Relaxed surfaces of K2Pt4As2P (I-4m2)

Miller indices refer to the conventional cell with roughly a = 4.2 Å, c = 20.6 Å. A slab's termination, or an adsorbate's site, needn't be the most stable one. Unless it was free, the lattice is the bulk crystal's, which may come from another functional.

A (114) slab with H added as an adsorbate (8 As, 1 H, 8 K, 4 P and 16 Pt atoms), relaxed in RPBE with the first 18 atoms held:
37
Lattice="6.036 0 0 3.018 11.8947 0 0 0 24.9003" pbc="T T F"
K 3.314 6.592 6.319
K 3.019 0.877 6.411
As 3.023 11.493 6.691
Pt 6.454 5.49 6.817
P 1.267 3.509 7.422
Pt 4.41 9.708 7.628
Pt 7.671 9.717 7.624
As 6.129 7.705 7.813
Pt 5.848 1.821 7.932
Pt 2.982 3.803 8.942
As 6.003 10.249 9.461
P 4.456 2.111 9.775
K 6 4.948 9.84
Pt 4.564 8.039 9.973
Pt 7.492 8.048 9.977
K 2.956 11.189 10.144
As 3.003 6.019 10.286
Pt 2.906 0.548 10.69
Pt 5.902 2.166 11.721
As 2.985 8.565 12.096
K 2.963 3.425 12.263
Pt 7.499 6.545 12.38
Pt 4.583 6.587 12.42
K 5.939 9.713 12.569
P 1.362 0.566 12.653
As 6.029 4.382 12.959
Pt 2.864 10.722 13.531
Pt 2.765 1.065 14.467
As 6.261 6.982 14.542
Pt 1.692 4.95 14.785
Pt 4.458 5.004 14.785
P 7.344 11.435 15.02
Pt 6.844 9.313 15.494
As 3.083 3.254 15.814
K 6.081 2.021 16.165
K 3.579 8.038 16.236
H 6.07 9.126 16.889

A (114) slab (8 As, 8 K, 4 P and 16 Pt atoms), relaxed in RPBE with the first 18 atoms held:
36
Lattice="6.036 0 0 3.018 11.8947 0 0 0 24.9003" pbc="T T F"
K 3.314 6.592 6.319
K 3.019 0.877 6.411
As 3.023 11.493 6.691
Pt 6.454 5.49 6.817
P 1.267 3.509 7.422
Pt 4.41 9.708 7.628
Pt 7.671 9.717 7.624
As 6.129 7.705 7.813
Pt 5.848 1.821 7.932
Pt 2.982 3.803 8.942
As 6.003 10.249 9.461
P 4.456 2.111 9.775
K 6 4.948 9.84
Pt 4.564 8.039 9.973
Pt 7.492 8.048 9.977
K 2.956 11.189 10.144
As 3.003 6.019 10.286
Pt 2.906 0.548 10.69
Pt 5.917 2.154 11.727
As 3.026 8.559 12.087
K 2.974 3.408 12.272
Pt 7.521 6.542 12.383
Pt 4.606 6.579 12.421
K 5.989 9.719 12.538
P 1.331 0.552 12.71
As 6.037 4.378 12.953
Pt 2.914 10.719 13.55
Pt 2.781 1.034 14.482
As 6.269 6.959 14.564
Pt 1.703 4.926 14.777
Pt 4.475 4.991 14.792
P 7.368 11.413 15.069
Pt 6.903 9.232 15.319
As 3.093 3.243 15.822
K 6.088 2.024 16.144
K 3.636 8.086 16.227

A (114) slab with CO added as an adsorbate (8 As, 1 C, 8 K, 1 O, 4 P and 16 Pt atoms), relaxed in RPBE with the first 18 atoms held:
38
Lattice="6.036 0 0 3.018 11.8947 0 0 0 24.9003" pbc="T T F"
K 3.314 6.592 6.319
K 3.019 0.877 6.411
As 3.023 11.493 6.691
Pt 6.454 5.49 6.817
P 1.267 3.509 7.422
Pt 4.41 9.708 7.628
Pt 7.671 9.717 7.624
As 6.129 7.705 7.813
Pt 5.848 1.821 7.932
Pt 2.982 3.803 8.942
As 6.003 10.249 9.461
P 4.456 2.111 9.775
K 6 4.948 9.84
Pt 4.564 8.039 9.973
Pt 7.492 8.048 9.977
K 2.956 11.189 10.144
As 3.003 6.019 10.286
Pt 2.906 0.548 10.69
Pt 5.914 2.168 11.705
K 2.948 3.415 12.249
As 3.01 8.58 12.154
Pt 4.559 6.548 12.416
Pt 7.493 6.553 12.414
P 1.445 0.607 12.613
K 6.012 9.623 12.586
As 6.007 4.355 12.945
Pt 3.037 10.792 13.483
Pt 2.844 0.815 14.458
As 6.108 6.928 14.579
Pt 1.625 4.912 14.781
Pt 4.412 4.886 14.77
P 7.299 10.965 14.946
As 3 3.067 15.583
K 6.027 1.758 16.023
K 3.254 7.899 16.046
Pt 6.401 9.174 16.036
C 6.077 8.629 17.813
O 5.964 8.453 18.963

A (114) slab with CO added as an adsorbate (8 As, 1 C, 8 K, 1 O, 4 P and 16 Pt atoms), relaxed in RPBE with the first 18 atoms held:
38
Lattice="6.036 0 0 3.018 11.8947 0 0 0 24.9003" pbc="T T F"
K 3.314 6.592 6.319
K 3.019 0.877 6.411
As 3.023 11.493 6.691
Pt 6.454 5.49 6.817
P 1.267 3.509 7.422
Pt 4.41 9.708 7.628
Pt 7.671 9.717 7.624
As 6.129 7.705 7.813
Pt 5.848 1.821 7.932
Pt 2.982 3.803 8.942
As 6.003 10.249 9.461
P 4.456 2.111 9.775
K 6 4.948 9.84
Pt 4.564 8.039 9.973
Pt 7.492 8.048 9.977
K 2.956 11.189 10.144
As 3.003 6.019 10.286
Pt 2.906 0.548 10.69
Pt 5.916 2.19 11.703
As 3.052 8.533 12.116
K 2.987 3.454 12.304
Pt 7.495 6.54 12.389
Pt 4.617 6.58 12.417
K 6.025 9.733 12.526
P 1.354 0.623 12.651
As 6.066 4.346 13.039
Pt 3.042 10.768 13.533
Pt 2.865 0.906 14.394
As 6.214 7.018 14.57
Pt 1.705 5.046 14.913
Pt 4.438 5.151 14.882
P 7.526 11.394 15.09
Pt 7.221 9.18 15.176
As 3.041 3.051 15.653
K 6.073 2.106 16.119
C 3.093 5.88 16.208
K 4.173 9.203 16.546
O 3.082 6.563 17.191

A (114) slab (8 As, 8 K, 4 P and 16 Pt atoms), relaxed in RPBE with the first 18 atoms held:
36
Lattice="6.036 0 0 3.018 11.8947 0 0 0 24.9003" pbc="T T F"
K 3.314 6.592 6.319
K 3.019 0.877 6.411
As 3.023 11.493 6.691
Pt 6.454 5.49 6.817
P 1.267 3.509 7.422
Pt 4.41 9.708 7.628
Pt 7.671 9.717 7.624
As 6.129 7.705 7.813
Pt 5.848 1.821 7.932
Pt 2.982 3.803 8.942
As 6.003 10.249 9.461
P 4.456 2.111 9.775
K 6 4.948 9.84
Pt 4.564 8.039 9.973
Pt 7.492 8.048 9.977
K 2.956 11.189 10.144
As 3.003 6.019 10.286
Pt 2.906 0.548 10.69
Pt 5.919 2.159 11.712
As 3.001 8.581 12.12
K 2.952 3.411 12.256
Pt 4.564 6.561 12.428
Pt 7.491 6.55 12.426
P 1.434 0.595 12.624
K 6 9.653 12.56
As 6 4.351 12.941
Pt 2.983 10.796 13.461
Pt 2.824 0.886 14.466
As 6.125 6.895 14.588
Pt 1.63 4.878 14.779
Pt 4.407 4.883 14.773
P 7.299 11.094 14.979
Pt 6.447 9.11 15.581
As 3.019 3.103 15.718
K 6.033 1.823 16.001
K 3.306 8.014 16.048
